Relaxed point defects in CsZn4Ga3Al2Se9Te3 (P1)

Each is one defect in a periodic cell, named by the atoms that it adds and removes. Nearby atoms may have rearranged, and its site needn't be the most stable one. Unless it was free, the lattice is the bulk crystal's, which may come from another functional.

One Se vacancy (Al6Cs3Ga9Se26Te9Zn12, charge +2), relaxed in r2SCAN+rVV10:
65
Lattice="-6.2228 3.6155 -7.6853 -5.4172 4.8501 7.6884 8.8761 12.0902 -7.6797" pbc="T T T"
Ga 1.66 12.602 -11.998
Zn -0.256 17.293 -10.689
Se 2.53 13.808 -10.04
Se -0.929 15.403 -9.436
Al 4.307 12.446 -9.186
Se -1.746 8.857 -8.917
Se 3.482 10.44 -8.267
Ga 0.006 7.513 -8.033
Ga -2.84 15.93 -8.036
Cs -0.01 12.008 -7.79
Zn -3.528 9.221 -7.264
Te -3.473 13.585 -7.08
Te 5.421 13.619 -7.07
Te -4.556 6.863 -6.655
Te 1.575 15.288 -6.673
Te 0.961 8.829 -5.972
Te -1.76 17.294 -6.024
Ga -2.715 5.657 -5.309
Se -2.629 10.421 -5.34
Se 6.254 10.422 -5.307
Ga -5.398 14.13 -5.327
Ga 3.447 14.061 -5.342
Se -3.611 3.485 -4.866
Se 2.553 11.93 -4.81
Se -6.333 11.973 -4.817
Al 2.682 7.242 -4.722
Al -6.257 7.286 -4.734
Al -0.099 15.712 -4.681
Se 1.741 5.117 -4.258
Ga -1.037 8.983 -4.291
Se -7.08 5.146 -4.168
Se -0.967 13.571 -4.231
Zn 4.35 10.677 -3.757
Zn -4.46 10.832 -3.782
Se -1.857 6.873 -3.427
Se -4.565 15.355 -3.426
Se 4.29 15.354 -3.408
Zn -5.27 3.838 -3.082
Zn 0.862 12.397 -3.086
Zn -8.029 12.503 -3.14
Se -5.31 8.544 -2.905
Se 3.563 8.491 -2.887
Se 0.829 16.993 -2.888
Zn 0.067 5.54 -2.537
Zn -2.653 14.017 -2.536
Se -0.157 10.197 -2.361
Se -9.165 10.242 -2.342
Se -0.848 3.358 -1.797
Se -3.56 11.842 -1.762
Al -7.055 9.537 -1.737
Al 1.622 8.839 -1.512
Se -4.409 5.258 -1.268
Se 1.738 13.75 -1.259
Se 0.795 6.813 -0.595
Ga -2.701 3.834 -0.375
Cs -2.642 8.475 -0.099
Cs 3.421 16.915 -0.032
Zn -0.024 14.077 0.422
Te -6.146 9.956 0.625
Zn -5.771 5.21 0.687
Te -1.034 11.72 1.03
Te -1.728 5.233 1.68
Se -5.327 6.785 2.397
Ga -3.683 5.339 3.381
Zn -7.271 7.111 3.953

One Se vacancy (Al6Cs3Ga9Se26Te9Zn12, charge -2), loosely relaxed in r2SCAN+rVV10:
65
Lattice="-6.2228 3.6155 -7.6853 -5.4172 4.8501 7.6884 8.8761 12.0902 -7.6797" pbc="T T T"
Ga 1.751 12.656 -11.471
Zn 0.084 17.566 -10.209
Al 3.941 13.076 -9.64
Se -0.946 15.452 -9.442
Se -1.789 8.835 -8.935
Se 3.438 10.767 -8.502
Ga -0.032 7.467 -8.09
Ga -2.822 15.991 -8.009
Cs -0.001 12.061 -7.854
Zn -3.561 9.157 -7.266
Te -3.519 13.599 -7.132
Te 5.398 13.553 -7.147
Te 1.681 15.329 -6.683
Te -4.546 6.801 -6.62
Te 0.961 8.835 -6.04
Te -1.876 17.264 -5.935
Se -2.67 10.392 -5.351
Ga -5.481 14.083 -5.397
Ga 3.564 14.109 -5.362
Ga -2.652 5.591 -5.33
Se 6.296 10.351 -5.257
Se -6.405 11.906 -4.897
Se -3.569 3.495 -4.793
Al 2.684 7.25 -4.757
Se 2.562 11.994 -4.829
Al -0.084 15.756 -4.768
Al -6.192 7.043 -4.589
Ga -1.022 8.987 -4.33
Se -0.973 13.605 -4.264
Se 1.78 5.123 -4.242
Se -6.964 4.897 -4.007
Zn -4.565 10.763 -3.785
Zn 4.416 10.802 -3.811
Se -1.816 6.88 -3.459
Se -4.697 15.217 -3.495
Se 4.369 15.309 -3.404
Zn -8.029 12.366 -3.127
Zn 0.873 12.474 -3.128
Se 3.545 8.55 -2.95
Se -5.317 8.517 -2.888
Se 0.692 17.082 -2.946
Zn -5.11 3.446 -2.718
Zn -2.711 14.106 -2.582
Zn 0.061 5.491 -2.544
Se -0.147 10.212 -2.403
Se -9.042 10.174 -2.331
Se -0.847 3.35 -1.772
Se -3.588 11.854 -1.831
Al 1.626 8.836 -1.556
Al -7.252 8.812 -1.498
Se -4.302 5.306 -1.211
Se 1.689 13.767 -1.245
Se -8.077 6.803 -0.576
Se 0.797 6.813 -0.624
Ga -2.712 3.798 -0.285
Cs -2.639 8.409 -0.069
Cs 3.439 16.874 -0.018
Zn -6.124 5.581 0.39
Zn -0.131 14.316 0.385
Te -6.117 9.983 0.587
Te -1.07 11.799 0.961
Te -1.653 5.047 1.794
Se -5.266 6.763 2.371
Ga -3.681 5.317 3.418
Zn -7.187 7.088 3.901

One Se vacancy (Al6Cs3Ga9Se26Te9Zn12, charge +1, atomic moments summing to 0.5 μB), relaxed in r2SCAN+rVV10:
65
Lattice="-6.2228 3.6155 -7.6853 -5.4172 4.8501 7.6884 8.8761 12.0902 -7.6797" pbc="T T T"
Ga 1.665 12.598 -11.996
Zn -0.256 17.303 -10.704
Se 2.521 13.796 -10.029
Se -0.925 15.404 -9.449
Al 4.314 12.444 -9.191
Se -1.743 8.906 -8.905
Se 3.488 10.439 -8.271
Ga -2.833 15.923 -8.046
Cs -0.009 11.978 -7.779
Zn -3.515 9.231 -7.255
Te -3.462 13.585 -7.086
Te 5.424 13.612 -7.076
Te 1.569 15.277 -6.672
Te -4.553 6.882 -6.63
Te 0.93 8.766 -6.022
Te -1.755 17.283 -6.029
Ga -2.689 5.664 -5.301
Se -2.612 10.427 -5.333
Se 6.255 10.413 -5.31
Ga 3.45 14.046 -5.343
Ga -5.394 14.115 -5.326
Se -3.633 3.501 -4.833
Se 2.548 11.912 -4.823
Se -6.322 11.972 -4.827
Al 2.656 7.238 -4.739
Al -6.24 7.313 -4.693
Al -0.094 15.708 -4.677
Ga -1.021 8.968 -4.307
Se 1.775 5.104 -4.243
Se -7.083 5.15 -4.18
Se -0.963 13.571 -4.222
Zn 4.343 10.664 -3.76
Zn -4.464 10.768 -3.771
Se -1.857 6.881 -3.396
Se 4.279 15.344 -3.428
Se -4.552 15.351 -3.43
Zn -5.294 3.844 -3.071
Zn 0.866 12.377 -3.088
Zn -8.018 12.451 -3.085
Se -5.308 8.529 -2.878
Se 3.56 8.481 -2.9
Se 0.835 16.999 -2.893
Zn 0.083 5.546 -2.551
Zn -2.661 13.989 -2.523
Se -0.149 10.187 -2.362
Se -9.216 10.22 -2.331
Al -6.89 10.031 -1.891
Se -0.852 3.369 -1.785
Se -3.56 11.831 -1.761
Al 1.626 8.829 -1.513
Se -4.427 5.254 -1.257
Se 1.741 13.744 -1.264
Se 0.794 6.814 -0.59
Ga -2.705 3.846 -0.365
Ga -5.52 12.21 -0.409
Cs -2.675 8.487 -0.082
Zn -0.024 14.063 0.418
Zn -5.801 5.22 0.688
Te -6.199 9.868 0.675
Te -1.025 11.714 1.033
Te -1.734 5.23 1.685
Se -5.349 6.778 2.396
Ga -3.684 5.363 3.408
Zn -7.274 7.138 3.958
Cs -5.404 4.851 7.628

One Se vacancy (Al6Cs3Ga9Se26Te9Zn12, charge -1, atomic moments summing to 0.5 μB), loosely relaxed in r2SCAN+rVV10:
65
Lattice="-6.2228 3.6155 -7.6853 -5.4172 4.8501 7.6884 8.8761 12.0902 -7.6797" pbc="T T T"
Ga 1.824 12.666 -11.609
Zn 0.07 17.569 -10.213
Al 3.938 12.913 -9.633
Se -0.931 15.453 -9.426
Se -1.776 8.848 -8.923
Se 3.454 10.704 -8.444
Ga -0.047 7.462 -8.055
Ga -2.831 15.983 -8.03
Cs -0.025 12.046 -7.803
Zn -3.549 9.172 -7.257
Te 5.331 13.55 -7.239
Te -3.509 13.617 -7.105
Te 1.662 15.311 -6.69
Te -4.543 6.807 -6.628
Te 0.95 8.825 -6.01
Te -1.833 17.277 -5.973
Ga -5.449 14.147 -5.357
Ga 3.545 14.097 -5.373
Ga -2.668 5.596 -5.318
Se -2.67 10.395 -5.33
Se 6.351 10.381 -5.216
Se -6.372 11.971 -4.864
Se -3.582 3.459 -4.82
Se 2.585 11.973 -4.813
Al -0.08 15.725 -4.769
Al 2.676 7.257 -4.725
Al -6.196 7.086 -4.619
Ga -1.036 8.977 -4.309
Se 1.782 5.121 -4.237
Se -0.975 13.589 -4.249
Se -7.019 4.931 -4.085
Zn -4.56 10.77 -3.77
Zn 4.425 10.777 -3.77
Se -1.834 6.865 -3.436
Se -4.629 15.305 -3.444
Se 4.373 15.303 -3.437
Zn -8.026 12.382 -3.109
Zn 0.873 12.444 -3.119
Se 0.692 17.071 -2.955
Zn -5.169 3.555 -2.875
Se -5.327 8.522 -2.892
Se 3.549 8.549 -2.915
Zn 0.073 5.507 -2.542
Zn -2.69 14.063 -2.542
Se -9.043 10.176 -2.354
Se -0.158 10.208 -2.381
Se -0.844 3.353 -1.786
Se -3.596 11.85 -1.798
Al -7.259 8.821 -1.5
Al 1.618 8.844 -1.528
Se 1.699 13.778 -1.254
Se -4.359 5.243 -1.245
Se -8.081 6.8 -0.594
Se 0.799 6.814 -0.608
Ga -2.706 3.803 -0.311
Cs -2.652 8.414 -0.06
Cs 3.436 16.898 -0.078
Zn -6.152 5.568 0.393
Zn -0.075 14.273 0.421
Te -6.131 9.97 0.608
Te -1.061 11.818 0.998
Te -1.665 5.082 1.755
Se -5.277 6.756 2.353
Ga -3.68 5.319 3.398
Zn -7.175 7.088 3.9

One Te vacancy (Al6Cs3Ga9Se27Te8Zn12, charge +2), loosely relaxed in r2SCAN+rVV10:
65
Lattice="-6.2228 3.6155 -7.6853 -5.4172 4.8501 7.6884 8.8761 12.0902 -7.6797" pbc="T T T"
Ga 1.653 12.587 -11.995
Zn -0.008 17.559 -10.242
Se 2.554 13.814 -10.058
Se -0.897 15.434 -9.47
Al 4.316 12.433 -9.21
Se -1.753 8.851 -9.016
Se 3.489 10.415 -8.302
Ga -0.013 7.555 -8.052
Ga -2.78 15.946 -8.062
Cs 0.033 12.092 -7.801
Zn -3.392 9.589 -7.478
Te -3.48 13.599 -7.1
Te 5.439 13.564 -7.088
Te 1.64 15.323 -6.677
Te 0.972 8.862 -6.005
Te -1.776 17.281 -5.998
Ga 3.489 14.097 -5.352
Se -2.753 10.296 -5.307
Se 6.264 10.41 -5.322
Ga -5.407 14.137 -5.34
Ga -2.244 5.322 -5.063
Se -3.611 3.469 -4.86
Se -6.374 11.982 -4.876
Se 2.563 11.964 -4.835
Al 2.691 7.259 -4.72
Al -0.07 15.687 -4.736
Se -7.099 5.012 -4.282
Se 1.74 5.137 -4.256
Al -6.693 7.264 -4.318
Ga -1.001 8.993 -4.334
Se -0.971 13.553 -4.267
Zn -4.618 10.802 -3.752
Zn 4.375 10.759 -3.775
Se 4.356 15.335 -3.452
Se -1.882 6.907 -3.395
Se -4.579 15.338 -3.424
Zn -8.073 12.371 -3.171
Zn 0.878 12.423 -3.118
Zn -5.257 3.89 -3.034
Se -5.383 8.534 -2.863
Se 3.546 8.543 -2.902
Se 0.838 16.959 -2.909
Zn -2.648 13.997 -2.572
Zn 0.089 5.504 -2.524
Se -0.202 10.214 -2.384
Se -9.099 10.216 -2.343
Se -0.843 3.355 -1.768
Se -3.607 11.824 -1.792
Al -7.353 8.843 -1.468
Al 1.603 8.895 -1.541
Se 1.757 13.74 -1.27
Se -4.394 5.27 -1.243
Se -8.114 6.782 -0.629
Se 0.756 6.849 -0.61
Ga -2.751 3.788 -0.372
Cs -2.682 8.464 -0.032
Zn -6.198 5.561 0.408
Zn -0.004 14.078 0.404
Te -6.164 10.04 0.565
Te -1.046 11.732 1.02
Te -1.68 5.167 1.678
Se -5.332 6.796 2.342
Ga -3.737 5.367 3.391
Zn -7.19 7.039 3.952
Cs -5.379 4.826 7.561

One Te vacancy (Al6Cs3Ga9Se27Te8Zn12, charge -2), relaxed in r2SCAN+rVV10:
65
Lattice="-6.2228 3.6155 -7.6853 -5.4172 4.8501 7.6884 8.8761 12.0902 -7.6797" pbc="T T T"
Ga 1.66 12.594 -11.944
Zn 0.101 17.847 -10.126
Se 2.499 13.794 -9.991
Se -0.881 15.606 -9.446
Al 4.293 12.445 -9.167
Se -1.721 8.704 -8.918
Se 3.467 10.418 -8.258
Ga -2.778 15.963 -8.019
Cs 0.001 11.907 -7.697
Zn -3.53 9.12 -7.314
Te -3.466 13.606 -7.119
Te 5.436 13.607 -7.064
Te -4.435 6.799 -6.597
Te 1.635 15.391 -6.617
Te 0.697 8.388 -6.206
Te -1.773 17.306 -5.973
Ga -2.078 5.447 -5.627
Se -2.6 10.374 -5.39
Se 6.268 10.411 -5.297
Ga -5.416 14.098 -5.342
Ga 3.511 14.151 -5.306
Se -6.338 11.968 -4.852
Se -3.667 3.506 -4.8
Al 2.572 7.258 -4.777
Se 2.576 11.999 -4.808
Al -6.137 7.211 -4.738
Al -0.075 15.721 -4.665
Se 1.702 5.129 -4.256
Ga -1.071 8.841 -4.317
Se -0.98 13.596 -4.172
Se -7.154 5.152 -4.144
Zn -4.451 10.752 -3.832
Zn 4.403 10.818 -3.716
Se -4.577 15.326 -3.431
Se 4.346 15.425 -3.418
Se -1.963 6.869 -3.344
Zn -8.088 12.466 -3.152
Zn -5.274 3.932 -3.097
Zn 0.877 12.401 -3.077
Se -5.278 8.559 -2.966
Se 3.538 8.562 -2.982
Se 0.816 17.007 -2.861
Zn -0.029 5.609 -2.559
Zn -2.738 13.894 -2.462
Se -0.125 10.191 -2.444
Se -9.042 10.26 -2.394
Se -0.87 3.382 -1.778
Se -3.67 11.746 -1.774
Al 1.626 8.842 -1.554
Al -7.035 9.254 -1.486
Se -4.461 5.246 -1.201
Se 1.745 13.755 -1.227
Se 0.836 6.833 -0.613
Se -7.946 7.164 -0.567
Ga -5.931 11.496 -0.572
Ga -2.725 3.864 -0.355
Cs -11.527 8.513 -0.05
Cs -2.772 8.477 -0.105
Zn -6.22 5.701 0.448
Zn -0.035 14.064 0.44
Te -1.053 11.714 1.028
Te -1.706 5.177 1.696
Se -5.354 6.887 2.385
Ga -3.702 5.44 3.367
Zn -7.305 7.198 3.94

One Te vacancy (Al6Cs3Ga9Se27Te8Zn12, charge +1, atomic moments summing to 0.5 μB), relaxed in r2SCAN+rVV10:
65
Lattice="-6.2228 3.6155 -7.6853 -5.4172 4.8501 7.6884 8.8761 12.0902 -7.6797" pbc="T T T"
Ga 1.659 12.578 -11.99
Zn 0.031 17.589 -10.254
Se 2.533 13.77 -10.027
Se -0.886 15.443 -9.479
Al 4.341 12.429 -9.214
Se -1.754 8.848 -9.004
Se 3.511 10.416 -8.29
Ga -2.762 15.947 -8.06
Ga -0.07 7.461 -8.023
Cs 0.03 12.075 -7.79
Zn -3.405 9.571 -7.465
Te 5.46 13.548 -7.087
Te -3.477 13.601 -7.105
Te 1.653 15.307 -6.664
Te 0.935 8.825 -5.997
Te -1.769 17.275 -5.992
Ga 3.515 14.085 -5.351
Se -2.742 10.303 -5.3
Se 6.273 10.403 -5.322
Ga -5.408 14.119 -5.338
Ga -2.978 5.781 -5.223
Se -6.363 11.967 -4.865
Se -3.614 3.502 -4.83
Se 2.57 11.956 -4.838
Al 2.675 7.253 -4.727
Al -0.053 15.695 -4.723
Al -6.287 7.194 -4.505
Se 1.737 5.127 -4.278
Ga -1.025 8.963 -4.286
Se -7.062 5.029 -4.25
Se -0.967 13.565 -4.24
Zn 4.382 10.753 -3.773
Zn -4.602 10.782 -3.731
Se 4.373 15.33 -3.46
Se -1.887 6.911 -3.361
Se -4.569 15.325 -3.427
Zn -8.08 12.382 -3.167
Zn 0.892 12.419 -3.113
Zn -5.254 3.817 -3.046
Se 3.545 8.542 -2.912
Se 0.852 17.012 -2.935
Se -5.34 8.543 -2.816
Zn 0.045 5.512 -2.587
Zn -2.657 13.976 -2.535
Se -9.079 10.196 -2.381
Se -0.181 10.231 -2.373
Se -0.797 3.35 -1.767
Se -3.622 11.812 -1.757
Al -7.333 8.845 -1.467
Al 1.605 8.884 -1.541
Se 1.774 13.746 -1.268
Se -4.389 5.211 -1.241
Se -8.091 6.773 -0.627
Se 0.753 6.84 -0.636
Ga -2.702 3.778 -0.37
Cs -11.546 8.47 -0.094
Cs -2.764 8.463 -0.013
Zn -6.183 5.551 0.407
Zn 0.008 14.06 0.407
Te -6.428 10.096 0.681
Te -1.045 11.718 1.02
Te -1.588 5.109 1.679
Se -5.283 6.772 2.324
Ga -3.669 5.332 3.356
Zn -7.157 7.145 3.915

One Te vacancy (Al6Cs3Ga9Se27Te8Zn12, charge -1, atomic moments summing to 0.6 μB), relaxed in r2SCAN+rVV10:
65
Lattice="-6.2228 3.6155 -7.6853 -5.4172 4.8501 7.6884 8.8761 12.0902 -7.6797" pbc="T T T"
Ga 1.658 12.598 -11.951
Zn 0.11 17.804 -10.12
Se 2.544 13.831 -10.026
Se -0.867 15.58 -9.443
Al 4.304 12.451 -9.171
Se -1.718 8.692 -8.937
Se 3.465 10.434 -8.254
Ga -2.774 15.962 -8.036
Cs 0.005 11.929 -7.706
Zn -3.505 9.17 -7.351
Te -3.463 13.609 -7.119
Te 5.444 13.604 -7.062
Te -4.507 6.839 -6.653
Te 1.636 15.362 -6.622
Te 0.713 8.388 -6.202
Te -1.773 17.295 -5.973
Ga -2.457 5.619 -5.443
Se -2.614 10.387 -5.401
Se 6.27 10.421 -5.296
Ga -5.409 14.12 -5.344
Ga 3.508 14.128 -5.303
Se -6.328 11.977 -4.869
Se -3.598 3.511 -4.844
Al 2.593 7.243 -4.778
Se 2.566 11.98 -4.803
Al -6.169 7.238 -4.693
Al -0.079 15.704 -4.672
Se 1.709 5.106 -4.284
Ga -1.045 8.9 -4.346
Se -7.129 5.147 -4.155
Se -1.004 13.588 -4.166
Zn -4.462 10.767 -3.83
Zn 4.402 10.81 -3.717
Se -1.921 6.876 -3.371
Se -4.591 15.34 -3.42
Se 4.368 15.397 -3.416
Zn -8.074 12.446 -3.173
Zn -5.245 3.95 -3.108
Zn 0.861 12.407 -3.083
Se 3.53 8.552 -2.979
Se -5.266 8.569 -2.935
Se 0.822 17.008 -2.877
Zn 0.021 5.56 -2.568
Se -9.025 10.248 -2.377
Se -0.149 10.185 -2.437
Zn -2.757 13.912 -2.45
Se -0.86 3.372 -1.776
Se -3.685 11.738 -1.761
Al 1.624 8.849 -1.555
Al -7.048 9.214 -1.446
Se -4.435 5.254 -1.212
Se 1.742 13.75 -1.236
Se 0.816 6.829 -0.631
Se -7.946 7.125 -0.553
Ga -5.909 11.521 -0.517
Ga -2.721 3.854 -0.348
Cs -11.551 8.473 -0.083
Cs -2.764 8.486 -0.086
Zn -6.212 5.66 0.444
Zn -0.031 14.08 0.439
Te -1.047 11.724 1.016
Te -1.697 5.188 1.701
Se -5.327 6.85 2.38
Ga -3.683 5.412 3.387
Zn -7.245 7.154 3.936

One Zn vacancy (Al6Cs3Ga9Se27Te9Zn11, charge -2), relaxed in r2SCAN+rVV10:
65
Lattice="-6.2228 3.6155 -7.6853 -5.4172 4.8501 7.6884 8.8761 12.0902 -7.6797" pbc="T T T"
Ga 1.641 12.568 -11.973
Zn 0.036 17.6 -10.221
Se 2.535 13.807 -10.048
Se -0.928 15.449 -9.465
Al 4.319 12.454 -9.201
Se -1.83 8.806 -8.803
Se 3.501 10.434 -8.287
Ga -0.08 7.479 -8.091
Ga -2.814 15.91 -8.043
Cs -0.102 11.924 -7.739
Te -3.493 13.585 -7.084
Te 5.433 13.606 -7.091
Te -4.492 7.059 -6.686
Te 1.63 15.307 -6.657
Te 0.941 8.769 -5.965
Te -1.797 17.285 -5.999
Ga -2.742 5.725 -5.412
Se -2.671 10.364 -5.389
Se 6.245 10.394 -5.302
Ga -5.413 14.068 -5.312
Ga 3.505 14.11 -5.316
Se -3.616 3.532 -4.85
Al -6.152 7.214 -4.76
Se -6.318 11.934 -4.802
Se 2.565 11.971 -4.836
Al 2.643 7.22 -4.686
Al -0.064 15.726 -4.709
Ga -1.111 9.033 -4.312
Se -7.139 5.111 -4.224
Se 1.801 5.074 -4.213
Se -0.957 13.602 -4.224
Zn -4.414 10.745 -3.804
Zn 4.336 10.714 -3.743
Se -1.842 6.861 -3.472
Se -4.585 15.322 -3.406
Se 4.341 15.335 -3.416
Zn -5.293 3.927 -3.126
Zn 0.878 12.402 -3.096
Zn -7.935 12.46 -3.034
Se -5.357 8.53 -2.913
Se 3.533 8.523 -2.882
Se 0.833 17.033 -2.915
Zn 0.097 5.613 -2.527
Zn -2.673 13.955 -2.526
Se -9.051 10.184 -2.378
Se -0.134 10.245 -2.38
Se -0.858 3.394 -1.8
Se -3.571 11.815 -1.756
Al -7.266 8.839 -1.516
Al 1.55 8.793 -1.505
Se -4.447 5.241 -1.251
Se 1.754 13.758 -1.248
Se -8.115 6.805 -0.606
Se 0.751 6.845 -0.595
Ga -2.718 3.862 -0.373
Cs -2.643 8.428 -0.142
Cs -11.517 8.569 -0.04
Zn -6.216 5.581 0.414
Zn -0.021 14.041 0.425
Te -6.15 9.955 0.597
Te -1.044 11.702 1.069
Te -1.728 5.176 1.694
Se -5.346 6.762 2.365
Ga -3.701 5.349 3.389
Zn -7.231 7.193 3.918

One Zn vacancy (Al6Cs3Ga9Se27Te9Zn11, charge -1, atomic moments summing to 0.6 μB), relaxed in r2SCAN+rVV10:
65
Lattice="-6.2228 3.6155 -7.6853 -5.4172 4.8501 7.6884 8.8761 12.0902 -7.6797" pbc="T T T"
Ga 1.641 12.58 -11.985
Zn 0.043 17.601 -10.265
Se 2.541 13.827 -10.068
Se -0.914 15.449 -9.487
Al 4.315 12.462 -9.213
Se -1.807 8.806 -8.824
Se 3.493 10.441 -8.295
Ga -2.795 15.92 -8.056
Cs -0.093 11.943 -7.788
Te -3.516 13.589 -7.111
Te 5.434 13.596 -7.093
Te 1.629 15.297 -6.667
Te -4.303 7.361 -6.561
Te 0.926 8.756 -5.986
Te -1.796 17.289 -6.005
Ga -2.667 5.727 -5.364
Se -2.854 10.04 -5.422
Se 6.246 10.406 -5.313
Ga -5.414 14.083 -5.318
Ga 3.499 14.099 -5.326
Se -3.612 3.566 -4.882
Se -6.32 11.938 -4.816
Se 2.556 11.96 -4.844
Al 2.65 7.22 -4.692
Al -6.165 7.289 -4.708
Al -0.076 15.712 -4.732
Se -7.091 5.144 -4.275
Ga -1.071 8.94 -4.284
Se 1.799 5.076 -4.21
Se -0.977 13.578 -4.249
Zn 4.336 10.715 -3.755
Zn -4.495 10.725 -3.739
Se -1.807 6.814 -3.402
Se -4.587 15.334 -3.415
Se 4.336 15.328 -3.424
Zn -5.279 3.94 -3.128
Zn 0.874 12.409 -3.116
Zn -7.937 12.463 -3.051
Se 3.518 8.526 -2.886
Se 0.818 17.036 -2.942
Se -5.378 8.54 -2.833
Zn 0.141 5.561 -2.476
Zn -2.67 13.984 -2.54
Se -9.066 10.203 -2.35
Se -0.183 10.247 -2.405
Se -0.846 3.364 -1.763
Se -3.533 11.812 -1.781
Al -7.312 8.837 -1.47
Al 1.531 8.803 -1.526
Se 1.746 13.741 -1.257
Se -4.433 5.246 -1.249
Se -8.117 6.773 -0.616
Se 0.733 6.868 -0.575
Ga -2.722 3.853 -0.355
Ga -5.475 12.313 -0.44
Cs -2.647 8.432 -0.101
Cs -11.534 8.555 -0.06
Zn -6.207 5.567 0.418
Zn -0.025 14.051 0.419
Te -6.142 9.964 0.611
Te -1.05 11.705 1.052
Te -1.732 5.201 1.707
Se -5.343 6.766 2.366
Ga -3.713 5.353 3.409
Zn -7.224 7.198 3.916

One Ga vacancy (Al6Cs3Ga8Se27Te9Zn12, charge -3), loosely relaxed in r2SCAN+rVV10:
65
Lattice="-6.2228 3.6155 -7.6853 -5.4172 4.8501 7.6884 8.8761 12.0902 -7.6797" pbc="T T T"
Ga 1.673 12.602 -11.981
Zn 0.069 17.641 -10.251
Se 2.495 13.784 -10.017
Se -0.916 15.478 -9.465
Al 4.305 12.449 -9.198
Se -1.706 8.878 -8.905
Se 3.492 10.419 -8.275
Ga -2.774 15.938 -7.996
Cs -0.012 12.005 -7.752
Zn -3.552 9.095 -7.22
Te -3.471 13.587 -7.079
Te 5.433 13.612 -7.1
Te -4.37 6.788 -6.554
Te 1.634 15.348 -6.643
Te 0.91 8.778 -5.973
Te -1.755 17.331 -5.998
Se -2.606 10.411 -5.322
Se 6.253 10.401 -5.318
Ga -5.42 14.077 -5.327
Ga 3.52 14.139 -5.33
Se -3.695 3.441 -4.911
Al -6.13 7.208 -4.835
Se -6.353 11.961 -4.797
Se 2.579 11.994 -4.83
Al 2.621 7.235 -4.705
Al -0.045 15.751 -4.685
Se -7.144 5.119 -4.251
Se 1.756 5.115 -4.183
Ga -1.114 8.852 -4.229
Se -0.933 13.61 -4.218
Zn -4.498 10.718 -3.782
Zn 4.367 10.757 -3.744
Se -1.944 6.86 -3.421
Se -4.558 15.337 -3.449
Se 4.352 15.366 -3.435
Zn -5.235 3.897 -3.218
Zn 0.902 12.399 -3.077
Se -5.369 8.529 -2.975
Zn -8.045 12.425 -3.044
Se 3.56 8.541 -2.911
Se 0.835 17 -2.864
Zn -0.072 5.646 -2.574
Zn -2.662 13.971 -2.536
Se -9.05 10.189 -2.384
Se -0.108 10.233 -2.375
Se -0.872 3.383 -1.814
Se -3.59 11.848 -1.8
Al 1.612 8.832 -1.509
Al -7.206 8.895 -1.49
Se -4.486 5.218 -1.272
Se 1.768 13.748 -1.23
Se -8.098 6.835 -0.64
Se 0.842 6.819 -0.592
Ga -2.727 3.882 -0.406
Ga -5.502 12.187 -0.335
Cs -2.781 8.425 -0.187
Cs -11.493 8.567 -0.037
Zn -6.207 5.634 0.407
Zn -0.021 14.034 0.423
Te -6.244 9.961 0.632
Te -1.065 11.69 1.048
Te -1.729 5.185 1.657
Se -5.384 6.782 2.387
Ga -3.7 5.397 3.35
Zn -7.364 7.253 3.898

One Ga vacancy (Al6Cs3Ga8Se27Te9Zn12, charge -2, atomic moments summing to 0.6 μB), relaxed in r2SCAN+rVV10:
65
Lattice="-6.2228 3.6155 -7.6853 -5.4172 4.8501 7.6884 8.8761 12.0902 -7.6797" pbc="T T T"
Ga 1.67 12.59 -11.975
Zn 0.055 17.63 -10.245
Se 2.501 13.784 -10.016
Se -0.912 15.474 -9.464
Al 4.318 12.455 -9.205
Se -1.719 8.889 -8.938
Se 3.503 10.428 -8.282
Ga -2.772 15.942 -8.011
Cs -0.002 12.016 -7.755
Zn -3.506 9.118 -7.238
Te -3.468 13.595 -7.077
Te 5.446 13.602 -7.095
Te -4.387 6.741 -6.603
Te 1.635 15.336 -6.644
Te 0.913 8.788 -5.978
Te -1.758 17.307 -5.988
Se -2.62 10.395 -5.315
Se 6.26 10.396 -5.313
Ga -5.416 14.086 -5.326
Ga 3.521 14.13 -5.333
Se -3.667 3.532 -4.91
Se -6.359 11.961 -4.821
Se 2.581 11.989 -4.823
Al -6.132 7.18 -4.735
Al 2.633 7.243 -4.714
Al -0.042 15.737 -4.682
Se -7.132 5.09 -4.232
Se 1.733 5.126 -4.217
Ga -1.089 8.873 -4.214
Se -0.931 13.597 -4.208
Zn -4.515 10.743 -3.784
Zn 4.371 10.752 -3.745
Se -1.961 6.885 -3.424
Se -4.562 15.328 -3.434
Se 4.357 15.367 -3.443
Zn -5.234 3.863 -3.19
Zn -8.055 12.437 -3.087
Zn 0.904 12.392 -3.071
Se -5.354 8.544 -2.922
Se 3.564 8.534 -2.91
Se 0.843 17.039 -2.895
Zn -0.081 5.643 -2.599
Zn -2.659 13.97 -2.528
Se -9.057 10.197 -2.412
Se -0.1 10.221 -2.351
Se -0.844 3.383 -1.801
Se -3.599 11.833 -1.785
Al 1.629 8.817 -1.497
Al -7.243 8.895 -1.49
Se -4.462 5.21 -1.27
Se 1.771 13.752 -1.234
Se -8.092 6.827 -0.637
Se 0.837 6.787 -0.597
Ga -2.717 3.861 -0.395
Ga -5.502 12.225 -0.344
Cs -2.809 8.441 -0.142
Cs -11.528 8.481 -0.073
Zn -6.203 5.606 0.398
Zn -0.017 14.04 0.424
Te -6.452 10.078 0.679
Te -1.056 11.695 1.042
Te -1.681 5.154 1.669
Se -5.354 6.797 2.347
Ga -3.699 5.385 3.338
Zn -7.322 7.273 3.873
